Relaxed structures from a DFT study of the Ti-terminated rock-salt TiN(111) / MnP-type NiSi(010) junction

They can include metastable forms and reference structures, such as a clean host or a free molecule. Learned potentials proposed many of the starting structures, and made any amorphous part.

The stack (60 N, 58 Ni, 58 Si and 75 Ti atoms, net moment 15.2 μB), relaxed in r2SCAN under constraints:
251
Lattice="10.9652 0 0 0.2075 10.5021 0 0 0 36" pbc="T T F"
Ti 2.999 0.673 6.5
Ti 5.937 1.373 6.5
Ti 8.875 2.073 6.5
Ti 0.848 2.773 6.5
Ti 3.786 3.473 6.5
Ti 6.724 4.173 6.5
Ti 9.662 4.874 6.5
Ti 1.634 5.574 6.5
Ti 4.572 6.274 6.5
Ti 7.51 6.974 6.5
Ti 10.448 7.674 6.5
Ti 2.421 8.374 6.5
Ti 5.358 9.074 6.5
Ti 8.296 9.775 6.5
Ti 0.269 10.475 6.5
N 4.689 0.209 7.726
N 7.627 0.909 7.726
N 10.565 1.609 7.726
N 2.538 2.309 7.726
N 5.475 3.01 7.726
N 8.413 3.71 7.726
N 0.386 4.41 7.726
N 3.324 5.11 7.726
N 6.262 5.81 7.726
N 9.2 6.51 7.726
N 1.172 7.21 7.726
N 4.11 7.911 7.726
N 7.048 8.611 7.726
N 9.986 9.311 7.726
N 1.959 10.011 7.726
Ti 9.317 0.445 8.953
Ti 1.289 1.146 8.953
Ti 4.227 1.846 8.953
Ti 7.165 2.546 8.953
Ti 10.103 3.246 8.953
Ti 2.076 3.946 8.953
Ti 5.014 4.646 8.953
Ti 7.951 5.346 8.953
Ti 10.889 6.047 8.953
Ti 2.862 6.747 8.953
Ti 5.8 7.447 8.953
Ti 8.738 8.147 8.953
Ti 0.71 8.847 8.953
Ti 3.648 9.547 8.953
Ti 6.586 10.247 8.953
N 2.979 0.682 10.179
N 5.917 1.382 10.179
N 8.855 2.082 10.179
N 0.827 2.782 10.179
N 3.765 3.482 10.179
N 6.703 4.183 10.179
N 9.641 4.883 10.179
N 1.614 5.583 10.179
N 4.552 6.283 10.179
N 7.489 6.983 10.179
N 10.427 7.683 10.179
N 2.4 8.383 10.179
N 5.338 9.084 10.179
N 8.276 9.784 10.179
N 0.249 10.484 10.179
Ti 4.68 0.216 11.418
Ti 7.611 0.917 11.428
Ti 10.546 1.616 11.424
Ti 2.515 2.314 11.414
Ti 5.447 3.015 11.407
Ti 8.392 3.725 11.422
Ti 0.368 4.422 11.412
Ti 3.3 5.111 11.418
Ti 6.243 5.82 11.413
Ti 9.183 6.523 11.42
Ti 1.154 7.224 11.421
Ti 4.094 7.919 11.416
Ti 7.026 8.618 11.41
Ti 9.969 9.321 11.43
Ti 1.937 10.019 11.423
N 4.197 1.848 12.639
N 7.143 2.557 12.647
N 10.071 3.257 12.645
N 2.046 3.954 12.638
N 4.991 4.649 12.637
N 7.932 5.35 12.639
N 2.843 6.755 12.641
N 5.781 7.454 12.635
N 8.733 8.166 12.648
N 3.626 9.55 12.641
N 6.569 10.265 12.643
N 9.302 0.468 12.657
N 1.26 1.152 12.651
N 10.871 6.061 12.652
N 0.698 8.86 12.66
Ti 7.481 6.987 13.838
Ti 2.947 0.675 13.882
Ti 5.89 1.4 13.892
Ti 8.824 2.091 13.922
Ti 0.798 2.795 13.886
Ti 3.731 3.482 13.876
Ti 6.681 4.197 13.883
Ti 9.617 4.901 13.886
Ti 1.6 5.587 13.891
Ti 4.543 6.288 13.872
Ti 10.445 7.701 13.901
Ti 2.377 8.383 13.915
Ti 5.335 9.098 13.865
Ti 8.246 9.819 13.86
Ti 0.215 10.482 13.908
N 4.659 0.216 15.074
N 7.556 0.954 15.133
N 10.507 1.659 15.123
N 2.451 2.311 15.076
N 5.389 3.022 15.113
N 8.337 3.737 15.124
N 0.356 4.436 15.12
N 3.274 5.103 15.059
N 6.23 5.832 15.116
N 9.184 6.525 15.104
N 1.171 7.233 15.149
N 4.103 7.907 15.101
N 7.021 8.65 15.098
N 9.976 9.358 15.147
N 1.927 10.008 15.151
Ti 8.711 8.174 16.149
Ti 4.087 1.811 16.223
Ti 4.916 4.657 16.248
Ti 5.806 7.461 16.236
Ti 9.239 0.539 16.342
Ti 1.191 1.15 16.265
Ti 7.041 2.63 16.309
Ti 10.013 3.332 16.267
Ti 2.044 3.94 16.297
Ti 7.922 5.394 16.294
Ti 10.892 6.082 16.255
Ti 2.892 6.705 16.255
Ti 3.685 9.525 16.258
Ti 6.543 10.287 16.288
Ti 0.763 8.828 16.446
Si 6.372 4.448 18.306
Ni 4.944 6.616 18.318
Si 7.554 7.048 18.345
Ni 9.917 7.635 18.315
Si 8.436 9.58 18.257
Ni 2.588 10.472 18.325
Si 4.642 0.394 18.397
Ni 10.672 2.09 18.364
Si 2.247 2.299 18.384
Si 8.482 2.695 18.394
Ni 4.632 2.867 18.368
Si 3.282 4.966 18.407
Si 9.806 5.298 18.405
Si 2.993 8.11 18.373
Si 10.836 10.428 18.399
Ni 0.839 4.131 18.549
Ni 1.337 6.485 18.562
Ni 6.177 8.994 18.623
Ni 6.856 1.07 18.651
Ni 1.007 8.826 19.255
Ni 3.354 1.415 20.248
Ni 9.552 3.884 20.221
Ni 4.144 9.261 20.216
Ni 8.905 1.341 20.288
Ni 8.832 6.467 20.304
Ni 3.39 6.603 20.301
Si 5.604 7.485 20.33
Ni 9.666 9.252 20.288
Si 5.521 2.24 20.371
Si 7.381 4.774 20.374
Si 1.823 4.9 20.431
Si 10.962 7.277 20.406
Si 7.505 10.115 20.405
Si 0.138 2.249 20.498
Ni 4.021 4.031 20.473
Si 2.094 10.22 20.577
Si 4.552 0.356 21.933
Si 8.313 2.927 21.948
Si 8.396 8.185 21.911
Si 10.062 0.312 21.959
Ni 6.77 1.236 21.997
Si 2.777 2.964 21.985
Ni 6.134 3.827 22.026
Si 4.687 5.612 21.96
Si 10.103 5.551 21.985
Ni 1.372 6.492 22.044
Ni 6.856 6.482 21.958
Si 2.942 8.209 21.95
Ni 0.738 9.049 21.99
Ni 6.216 9.11 21.968
Ni 1.3 1.264 22.108
Ni 0.604 3.867 22.079
Ni 8.801 1.297 23.637
Ni 4.069 3.948 23.634
Ni 3.445 6.574 23.646
Ni 8.892 6.566 23.649
Si 5.628 7.461 23.638
Ni 9.634 9.187 23.625
Si 7.489 10.08 23.641
Ni 3.329 1.303 23.665
Si 5.498 2.189 23.655
Si 10.946 2.209 23.702
Ni 9.527 3.954 23.669
Si 7.392 4.84 23.651
Si 1.931 4.853 23.68
Si 11.072 7.458 23.666
Ni 4.181 9.196 23.652
Si 2.031 10.055 23.651
Si 4.571 0.335 25.305
Si 10.054 0.335 25.305
Ni 1.275 1.236 25.305
Ni 6.758 1.236 25.305
Si 2.789 2.952 25.305
Si 8.272 2.952 25.305
Ni 0.635 3.853 25.305
Ni 6.117 3.853 25.305
Si 4.675 5.586 25.305
Si 10.158 5.586 25.305
Ni 1.379 6.487 25.305
Ni 6.861 6.487 25.305
Si 2.893 8.203 25.305
Si 8.375 8.203 25.305
Ni 0.739 9.104 25.305
Ni 6.221 9.104 25.305
Ni 3.32 1.302 26.962
Ni 8.802 1.302 26.962
Si 5.506 2.203 26.962
Si 10.989 2.203 26.962
Ni 4.064 3.936 26.962
Ni 9.546 3.936 26.962
Si 1.91 4.838 26.962
Si 7.392 4.838 26.962
Ni 3.424 6.553 26.962
Ni 8.906 6.553 26.962
Si 5.61 7.454 26.962
Si 11.092 7.454 26.962
Ni 4.168 9.187 26.962
Ni 9.65 9.187 26.962
Si 2.013 10.089 26.962
Si 7.496 10.089 26.962
Si 4.571 0.335 28.618
Si 10.054 0.335 28.618
Ni 1.275 1.236 28.618
Ni 6.758 1.236 28.618
Si 2.789 2.952 28.618
Si 8.272 2.952 28.618
Ni 0.635 3.853 28.618
Ni 6.117 3.853 28.618
Si 4.675 5.586 28.618
Si 10.158 5.586 28.618
Ni 1.379 6.487 28.618
Ni 6.861 6.487 28.618
Si 2.893 8.203 28.618
Si 8.375 8.203 28.618
Ni 0.739 9.104 28.618
Ni 6.221 9.104 28.618

The stack (60 N, 58 Ni, 58 Si and 75 Ti atoms, net moment 15.2 μB), relaxed in r2SCAN under constraints:
251
Lattice="10.9652 0 0 0.2075 10.5021 0 0 0 36" pbc="T T F"
Ti 2.999 0.673 6.5
Ti 5.937 1.373 6.5
Ti 8.875 2.073 6.5
Ti 0.848 2.773 6.5
Ti 3.786 3.473 6.5
Ti 6.724 4.173 6.5
Ti 9.662 4.874 6.5
Ti 1.634 5.574 6.5
Ti 4.572 6.274 6.5
Ti 7.51 6.974 6.5
Ti 10.448 7.674 6.5
Ti 2.421 8.374 6.5
Ti 5.358 9.074 6.5
Ti 8.296 9.775 6.5
Ti 0.269 10.475 6.5
N 4.689 0.209 7.726
N 7.627 0.909 7.726
N 10.565 1.609 7.726
N 2.538 2.309 7.726
N 5.475 3.01 7.726
N 8.413 3.71 7.726
N 0.386 4.41 7.726
N 3.324 5.11 7.726
N 6.262 5.81 7.726
N 9.2 6.51 7.726
N 1.172 7.21 7.726
N 4.11 7.911 7.726
N 7.048 8.611 7.726
N 9.986 9.311 7.726
N 1.959 10.011 7.726
Ti 9.317 0.445 8.953
Ti 1.289 1.146 8.953
Ti 4.227 1.846 8.953
Ti 7.165 2.546 8.953
Ti 10.103 3.246 8.953
Ti 2.076 3.946 8.953
Ti 5.014 4.646 8.953
Ti 7.951 5.346 8.953
Ti 10.889 6.047 8.953
Ti 2.862 6.747 8.953
Ti 5.8 7.447 8.953
Ti 8.738 8.147 8.953
Ti 0.71 8.847 8.953
Ti 3.648 9.547 8.953
Ti 6.586 10.247 8.953
N 2.979 0.682 10.179
N 5.917 1.382 10.179
N 8.855 2.082 10.179
N 0.827 2.782 10.179
N 3.765 3.482 10.179
N 6.703 4.183 10.179
N 9.641 4.883 10.179
N 1.614 5.583 10.179
N 4.552 6.283 10.179
N 7.489 6.983 10.179
N 10.427 7.683 10.179
N 2.4 8.383 10.179
N 5.338 9.084 10.179
N 8.276 9.784 10.179
N 0.249 10.484 10.179
Ti 4.677 0.22 11.425
Ti 7.606 0.921 11.413
Ti 10.552 1.606 11.419
Ti 2.519 2.324 11.422
Ti 5.446 3.02 11.413
Ti 8.398 3.727 11.42
Ti 0.377 4.413 11.421
Ti 3.304 5.121 11.42
Ti 6.232 5.817 11.418
Ti 9.176 6.528 11.414
Ti 1.155 7.223 11.421
Ti 4.093 7.914 11.424
Ti 7.023 8.622 11.416
Ti 9.975 9.313 11.417
Ti 1.939 10.015 11.423
N 9.3 0.463 12.641
N 1.275 1.154 12.649
N 7.141 2.554 12.635
N 10.089 3.26 12.641
N 4.978 4.659 12.645
N 7.933 5.354 12.636
N 10.873 6.053 12.642
N 5.773 7.466 12.646
N 8.719 8.156 12.639
N 0.697 8.852 12.646
N 6.559 10.259 12.647
N 4.203 1.85 12.654
N 2.05 3.955 12.655
N 2.836 6.752 12.653
N 3.634 9.557 12.656
Ti 7.46 6.982 13.842
Ti 8.253 9.796 13.839
Ti 2.956 0.691 13.904
Ti 5.896 1.388 13.89
Ti 8.852 2.111 13.884
Ti 0.793 2.789 13.901
Ti 3.732 3.485 13.881
Ti 6.666 4.198 13.85
Ti 9.626 4.895 13.899
Ti 1.602 5.58 13.917
Ti 4.531 6.306 13.886
Ti 10.42 7.696 13.885
Ti 2.377 8.393 13.905
Ti 5.324 9.097 13.914
Ti 0.234 10.474 13.875
N 4.657 0.239 15.136
N 7.609 0.941 15.08
N 10.513 1.635 15.119
N 2.495 2.298 15.131
N 5.418 3.041 15.108
N 8.391 3.741 15.067
N 0.353 4.43 15.142
N 3.234 5.135 15.139
N 6.21 5.824 15.099
N 9.163 6.528 15.099
N 1.143 7.228 15.116
N 4.062 7.946 15.127
N 7.016 8.643 15.099
N 9.942 9.317 15.112
N 1.932 9.996 15.113
Ti 9.288 0.454 16.206
Ti 1.222 1.086 16.239
Ti 7.142 2.632 16.193
Ti 4.888 4.686 16.241
Ti 7.884 5.354 16.22
Ti 8.669 8.156 16.208
Ti 4.236 1.872 16.334
Ti 2.036 3.869 16.342
Ti 10.866 6.085 16.258
Ti 2.823 6.804 16.308
Ti 5.752 7.459 16.264
Ti 0.661 8.851 16.321
Ti 3.65 9.585 16.312
Ti 6.598 10.336 16.321
Ti 10.077 3.294 16.353
Ni 8.334 1.577 18.228
Ni 2.59 1.52 18.307
Si 8.266 3.835 18.339
Si 7.611 6.911 18.311
Si 6.051 8.872 18.295
Si 8.398 9.827 18.342
Si 6.055 1.669 18.35
Si 0.492 2.308 18.407
Si 3.694 3.525 18.421
Ni 5.982 3.931 18.382
Ni 0.681 4.579 18.384
Ni 9.506 5.617 18.352
Si 5.114 6.134 18.407
Si 2.15 9.748 18.419
Ni 10.443 0.224 18.533
Ni 2.845 5.61 18.455
Si 0.896 7.047 18.506
Ni 3.911 8.104 18.624
Ni 9.754 8.076 18.59
Ni 4.514 0.128 18.684
Ni 6.74 0.337 20.169
Ni 7.414 2.927 20.247
Ni 1.982 3.151 20.207
Ni 6.762 5.719 20.204
Ni 7.524 8.339 20.168
Ni 1.218 0.421 20.307
Si 9.028 1.256 20.308
Si 10.658 4.163 20.316
Ni 2.037 8.278 20.324
Si 10.891 9.153 20.26
Si 3.358 1.278 20.408
Si 9.033 6.549 20.38
Si 3.57 6.582 20.424
Si 5.334 3.919 20.513
Ni 1.375 5.739 20.48
Si 5.264 9.173 20.463
Si 6.208 1.97 21.929
Si 0.707 2.092 21.88
Ni 9.496 2.958 21.884
Si 8.004 4.667 21.876
Si 6.293 7.291 21.901
Ni 9.579 8.205 21.95
Si 8.154 9.947 21.903
Ni 4.647 0.32 22.015
Ni 10.163 0.319 21.977
Ni 4.007 2.89 22.004
Si 2.601 4.646 21.974
Ni 4.785 5.571 22.041
Si 0.776 7.335 21.992
Si 2.624 9.927 21.958
Ni 10.225 5.613 22.076
Ni 4.085 8.192 22.075
Ni 1.2 0.414 23.631
Ni 6.718 0.404 23.613
Si 8.899 1.309 23.611
Ni 1.946 3.029 23.625
Ni 7.452 3.037 23.61
Si 5.312 3.911 23.645
Si 10.758 3.905 23.609
Ni 1.323 5.637 23.622
Ni 6.811 5.652 23.622
Ni 7.535 8.301 23.602
Si 10.862 9.182 23.628
Si 3.369 1.284 23.654
Si 3.479 6.537 23.661
Si 8.95 6.567 23.662
Ni 2.048 8.297 23.653
Si 5.415 9.191 23.661
Ni 4.651 0.33 25.282
Ni 10.133 0.33 25.282
Si 0.682 2.045 25.282
Si 6.165 2.045 25.282
Ni 4.01 2.947 25.282
Ni 9.493 2.947 25.282
Si 2.568 4.68 25.282
Si 8.051 4.68 25.282
Ni 4.754 5.581 25.282
Ni 10.237 5.581 25.282
Si 0.786 7.296 25.282
Si 6.268 7.296 25.282
Ni 4.114 8.198 25.282
Ni 9.597 8.198 25.282
Si 2.672 9.931 25.282
Si 8.154 9.931 25.282
Ni 1.213 0.396 26.939
Ni 6.695 0.396 26.939
Si 3.399 1.297 26.939
Si 8.882 1.297 26.939
Ni 1.957 3.03 26.939
Ni 7.439 3.03 26.939
Si 5.285 3.932 26.939
Si 10.768 3.932 26.939
Ni 1.317 5.647 26.939
Ni 6.799 5.647 26.939
Si 3.503 6.548 26.939
Si 8.985 6.548 26.939
Ni 2.061 8.281 26.939
Ni 7.543 8.281 26.939
Si 5.389 9.183 26.939
Si 10.872 9.183 26.939
Ni 4.651 0.33 28.595
Ni 10.133 0.33 28.595
Si 0.682 2.045 28.595
Si 6.165 2.045 28.595
Ni 4.01 2.947 28.595
Ni 9.493 2.947 28.595
Si 2.568 4.68 28.595
Si 8.051 4.68 28.595
Ni 4.754 5.581 28.595
Ni 10.237 5.581 28.595
Si 0.786 7.296 28.595
Si 6.268 7.296 28.595
Ni 4.114 8.198 28.595
Ni 9.597 8.198 28.595
Si 2.672 9.931 28.595
Si 8.154 9.931 28.595

One of the parted halves (60 N and 75 Ti atoms), relaxed in r2SCAN with the first 60 atoms held:
135
Lattice="10.9652 0 0 0.2075 10.5021 0 0 0 36" pbc="T T F"
Ti 2.999 0.673 6.5
Ti 5.937 1.373 6.5
Ti 8.875 2.073 6.5
Ti 0.848 2.773 6.5
Ti 3.786 3.473 6.5
Ti 6.724 4.173 6.5
Ti 9.662 4.874 6.5
Ti 1.634 5.574 6.5
Ti 4.572 6.274 6.5
Ti 7.51 6.974 6.5
Ti 10.448 7.674 6.5
Ti 2.421 8.374 6.5
Ti 5.358 9.074 6.5
Ti 8.296 9.775 6.5
Ti 0.269 10.475 6.5
N 4.689 0.209 7.726
N 7.627 0.909 7.726
N 10.565 1.609 7.726
N 2.538 2.309 7.726
N 5.475 3.01 7.726
N 8.413 3.71 7.726
N 0.386 4.41 7.726
N 3.324 5.11 7.726
N 6.262 5.81 7.726
N 9.2 6.51 7.726
N 1.172 7.21 7.726
N 4.11 7.911 7.726
N 7.048 8.611 7.726
N 9.986 9.311 7.726
N 1.959 10.011 7.726
Ti 9.317 0.445 8.953
Ti 1.289 1.146 8.953
Ti 4.227 1.846 8.953
Ti 7.165 2.546 8.953
Ti 10.103 3.246 8.953
Ti 2.076 3.946 8.953
Ti 5.014 4.646 8.953
Ti 7.951 5.346 8.953
Ti 10.889 6.047 8.953
Ti 2.862 6.747 8.953
Ti 5.8 7.447 8.953
Ti 8.738 8.147 8.953
Ti 0.71 8.847 8.953
Ti 3.648 9.547 8.953
Ti 6.586 10.247 8.953
N 2.979 0.682 10.179
N 5.917 1.382 10.179
N 8.855 2.082 10.179
N 0.827 2.782 10.179
N 3.765 3.482 10.179
N 6.703 4.183 10.179
N 9.641 4.883 10.179
N 1.614 5.583 10.179
N 4.552 6.283 10.179
N 7.489 6.983 10.179
N 10.427 7.683 10.179
N 2.4 8.383 10.179
N 5.338 9.084 10.179
N 8.276 9.784 10.179
N 0.249 10.484 10.179
Ti 4.669 0.219 11.412
Ti 7.606 0.919 11.412
Ti 10.544 1.618 11.412
Ti 2.517 2.319 11.412
Ti 5.456 3.019 11.413
Ti 8.393 3.719 11.413
Ti 0.365 4.419 11.412
Ti 3.304 5.118 11.413
Ti 6.241 5.819 11.412
Ti 9.18 6.519 11.412
Ti 1.153 7.22 11.412
Ti 4.09 7.92 11.412
Ti 7.029 8.619 11.412
Ti 9.966 9.321 11.412
Ti 1.938 10.02 11.412
N 9.293 0.455 12.63
N 1.266 1.156 12.631
N 4.204 1.856 12.631
N 7.142 2.556 12.631
N 10.08 3.256 12.631
N 2.053 3.956 12.631
N 4.991 4.657 12.631
N 7.929 5.357 12.63
N 10.867 6.056 12.631
N 2.839 6.757 12.631
N 5.777 7.457 12.63
N 8.715 8.157 12.631
N 0.688 8.857 12.63
N 3.626 9.557 12.63
N 6.563 10.257 12.63
Ti 2.958 0.691 13.884
Ti 5.896 1.391 13.885
Ti 8.834 2.091 13.884
Ti 0.807 2.792 13.884
Ti 3.745 3.491 13.885
Ti 6.683 4.191 13.884
Ti 9.621 4.891 13.886
Ti 1.593 5.592 13.884
Ti 4.531 6.292 13.884
Ti 7.469 6.992 13.884
Ti 10.407 7.692 13.883
Ti 2.379 8.393 13.884
Ti 5.317 9.093 13.884
Ti 8.255 9.793 13.884
Ti 0.228 10.493 13.885
N 4.648 0.227 15.119
N 7.586 0.927 15.119
N 10.524 1.627 15.119
N 2.496 2.328 15.119
N 5.434 3.028 15.12
N 8.372 3.728 15.12
N 0.345 4.428 15.12
N 3.283 5.129 15.12
N 6.22 5.829 15.119
N 9.158 6.529 15.119
N 1.131 7.229 15.119
N 4.069 7.929 15.119
N 7.007 8.629 15.118
N 9.945 9.329 15.119
N 1.917 10.029 15.118
Ti 9.271 0.466 16.222
Ti 1.244 1.166 16.222
Ti 4.182 1.866 16.222
Ti 7.12 2.566 16.222
Ti 10.058 3.266 16.223
Ti 2.031 3.967 16.222
Ti 4.969 4.667 16.223
Ti 7.906 5.367 16.222
Ti 10.844 6.068 16.223
Ti 2.817 6.768 16.223
Ti 5.755 7.468 16.222
Ti 8.693 8.167 16.223
Ti 0.665 8.868 16.222
Ti 3.603 9.567 16.222
Ti 6.541 10.268 16.222

One of the parted halves (60 N and 75 Ti atoms, net moment 29 μB), relaxed in r2SCAN with the first 60 atoms held:
135
Lattice="10.9652 0 0 0.2075 10.5021 0 0 0 36" pbc="T T F"
Ti 2.999 0.673 6.5
Ti 5.937 1.373 6.5
Ti 8.875 2.073 6.5
Ti 0.848 2.773 6.5
Ti 3.786 3.473 6.5
Ti 6.724 4.173 6.5
Ti 9.662 4.874 6.5
Ti 1.634 5.574 6.5
Ti 4.572 6.274 6.5
Ti 7.51 6.974 6.5
Ti 10.448 7.674 6.5
Ti 2.421 8.374 6.5
Ti 5.358 9.074 6.5
Ti 8.296 9.775 6.5
Ti 0.269 10.475 6.5
N 4.689 0.209 7.726
N 7.627 0.909 7.726
N 10.565 1.609 7.726
N 2.538 2.309 7.726
N 5.475 3.01 7.726
N 8.413 3.71 7.726
N 0.386 4.41 7.726
N 3.324 5.11 7.726
N 6.262 5.81 7.726
N 9.2 6.51 7.726
N 1.172 7.21 7.726
N 4.11 7.911 7.726
N 7.048 8.611 7.726
N 9.986 9.311 7.726
N 1.959 10.011 7.726
Ti 9.317 0.445 8.953
Ti 1.289 1.146 8.953
Ti 4.227 1.846 8.953
Ti 7.165 2.546 8.953
Ti 10.103 3.246 8.953
Ti 2.076 3.946 8.953
Ti 5.014 4.646 8.953
Ti 7.951 5.346 8.953
Ti 10.889 6.047 8.953
Ti 2.862 6.747 8.953
Ti 5.8 7.447 8.953
Ti 8.738 8.147 8.953
Ti 0.71 8.847 8.953
Ti 3.648 9.547 8.953
Ti 6.586 10.247 8.953
N 2.979 0.682 10.179
N 5.917 1.382 10.179
N 8.855 2.082 10.179
N 0.827 2.782 10.179
N 3.765 3.482 10.179
N 6.703 4.183 10.179
N 9.641 4.883 10.179
N 1.614 5.583 10.179
N 4.552 6.283 10.179
N 7.489 6.983 10.179
N 10.427 7.683 10.179
N 2.4 8.383 10.179
N 5.338 9.084 10.179
N 8.276 9.784 10.179
N 0.249 10.484 10.179
Ti 4.669 0.219 11.408
Ti 7.605 0.919 11.408
Ti 10.544 1.617 11.408
Ti 2.517 2.319 11.409
Ti 5.455 3.019 11.408
Ti 8.393 3.718 11.408
Ti 0.364 4.419 11.409
Ti 3.305 5.118 11.409
Ti 6.24 5.819 11.408
Ti 9.179 6.519 11.408
Ti 1.153 7.22 11.408
Ti 4.089 7.919 11.409
Ti 7.029 8.619 11.409
Ti 9.966 9.321 11.408
Ti 1.937 10.02 11.408
N 9.296 0.454 12.639
N 1.269 1.155 12.639
N 4.207 1.855 12.639
N 7.145 2.555 12.639
N 10.083 3.255 12.639
N 2.055 3.955 12.639
N 4.993 4.656 12.639
N 7.931 5.356 12.639
N 10.869 6.055 12.639
N 2.842 6.756 12.639
N 5.78 7.456 12.639
N 8.717 8.156 12.639
N 0.691 8.856 12.639
N 3.628 9.556 12.639
N 6.566 10.256 12.639
Ti 2.962 0.689 13.886
Ti 5.899 1.39 13.886
Ti 8.838 2.091 13.885
Ti 0.81 2.79 13.886
Ti 3.748 3.49 13.886
Ti 6.686 4.19 13.885
Ti 9.623 4.891 13.887
Ti 1.597 5.591 13.885
Ti 4.534 6.291 13.886
Ti 7.472 6.991 13.886
Ti 10.409 7.691 13.884
Ti 2.382 8.392 13.886
Ti 5.322 9.091 13.886
Ti 8.258 9.792 13.885
Ti 0.232 10.491 13.886
N 4.649 0.227 15.115
N 7.587 0.928 15.115
N 10.524 1.628 15.115
N 2.497 2.327 15.115
N 5.435 3.028 15.115
N 8.373 3.728 15.115
N 0.346 4.428 15.115
N 3.284 5.128 15.116
N 6.221 5.828 15.115
N 9.159 6.529 15.115
N 1.132 7.229 15.115
N 4.07 7.929 15.114
N 7.008 8.629 15.115
N 9.946 9.329 15.114
N 1.919 10.029 15.115
Ti 9.273 0.465 16.241
Ti 1.244 1.165 16.24
Ti 4.185 1.866 16.24
Ti 7.121 2.566 16.241
Ti 10.06 3.265 16.241
Ti 2.031 3.965 16.241
Ti 4.97 4.666 16.241
Ti 7.909 5.366 16.241
Ti 10.846 6.067 16.24
Ti 2.82 6.767 16.242
Ti 5.755 7.467 16.24
Ti 8.696 8.167 16.241
Ti 0.666 8.866 16.24
Ti 3.606 9.566 16.241
Ti 6.543 10.267 16.241

One of the parted halves (56 Ni and 56 Si atoms), relaxed in r2SCAN with the first 48 atoms held:
112
Lattice="10.9652 0 0 0.2075 10.5021 0 0 0 36" pbc="T T F"
Si 4.571 0.335 25.305
Si 10.054 0.335 25.305
Ni 1.275 1.236 25.305
Ni 6.758 1.236 25.305
Si 2.789 2.952 25.305
Si 8.272 2.952 25.305
Ni 0.635 3.853 25.305
Ni 6.117 3.853 25.305
Si 4.675 5.586 25.305
Si 10.158 5.586 25.305
Ni 1.379 6.487 25.305
Ni 6.861 6.487 25.305
Si 2.893 8.203 25.305
Si 8.375 8.203 25.305
Ni 0.739 9.104 25.305
Ni 6.221 9.104 25.305
Ni 3.32 1.302 26.962
Ni 8.802 1.302 26.962
Si 5.506 2.203 26.962
Si 10.989 2.203 26.962
Ni 4.064 3.936 26.962
Ni 9.546 3.936 26.962
Si 1.91 4.838 26.962
Si 7.392 4.838 26.962
Ni 3.424 6.553 26.962
Ni 8.906 6.553 26.962
Si 5.61 7.454 26.962
Si 11.092 7.454 26.962
Ni 4.168 9.187 26.962
Ni 9.65 9.187 26.962
Si 2.013 10.089 26.962
Si 7.496 10.089 26.962
Si 4.571 0.335 28.618
Si 10.054 0.335 28.618
Ni 1.275 1.236 28.618
Ni 6.758 1.236 28.618
Si 2.789 2.952 28.618
Si 8.272 2.952 28.618
Ni 0.635 3.853 28.618
Ni 6.117 3.853 28.618
Si 4.675 5.586 28.618
Si 10.158 5.586 28.618
Ni 1.379 6.487 28.618
Ni 6.861 6.487 28.618
Si 2.893 8.203 28.618
Si 8.375 8.203 28.618
Ni 0.739 9.104 28.618
Ni 6.221 9.104 28.618
Si 4.661 0.363 18.773
Si 10.125 0.368 18.773
Ni 1.27 1.211 18.831
Ni 6.768 1.211 18.831
Si 2.701 2.957 18.783
Si 8.201 2.958 18.783
Ni 0.623 3.831 18.846
Ni 6.12 3.828 18.848
Si 4.765 5.609 18.777
Si 10.232 5.615 18.774
Ni 1.374 6.461 18.833
Ni 6.871 6.461 18.832
Si 2.801 8.208 18.788
Si 8.301 8.211 18.788
Ni 0.724 9.085 18.848
Ni 6.224 9.083 18.847
Si 5.506 2.22 20.342
Si 10.984 2.221 20.346
Si 1.909 4.856 20.342
Si 7.395 4.856 20.347
Si 5.607 7.474 20.339
Si 11.087 7.473 20.345
Si 2.013 10.111 20.341
Si 7.498 10.111 20.349
Ni 3.332 1.298 20.366
Ni 8.813 1.3 20.38
Ni 4.05 3.935 20.355
Ni 9.533 3.938 20.366
Ni 3.435 6.548 20.365
Ni 8.917 6.549 20.376
Ni 4.153 9.19 20.353
Ni 9.636 9.19 20.367
Si 4.581 0.337 21.999
Si 10.068 0.337 22.004
Ni 1.276 1.238 22.027
Ni 6.755 1.239 22.03
Si 2.783 2.956 21.995
Si 8.262 2.958 22
Ni 0.637 3.852 22.029
Ni 6.117 3.852 22.027
Si 4.684 5.588 21.998
Si 10.171 5.588 22.003
Ni 1.38 6.49 22.026
Ni 6.858 6.49 22.026
Si 2.888 8.208 21.994
Si 8.366 8.208 21.999
Ni 0.741 9.103 22.027
Ni 6.22 9.103 22.027
Ni 3.324 1.311 23.652
Ni 8.806 1.311 23.653
Si 5.496 2.207 23.664
Si 10.981 2.206 23.663
Ni 4.061 3.948 23.654
Ni 9.544 3.947 23.655
Si 1.919 4.84 23.662
Si 7.4 4.84 23.662
Ni 3.427 6.563 23.652
Ni 8.91 6.563 23.652
Si 5.601 7.457 23.662
Si 11.085 7.458 23.662
Ni 4.165 9.198 23.654
Ni 9.648 9.198 23.654
Si 2.023 10.09 23.662
Si 7.503 10.09 23.662
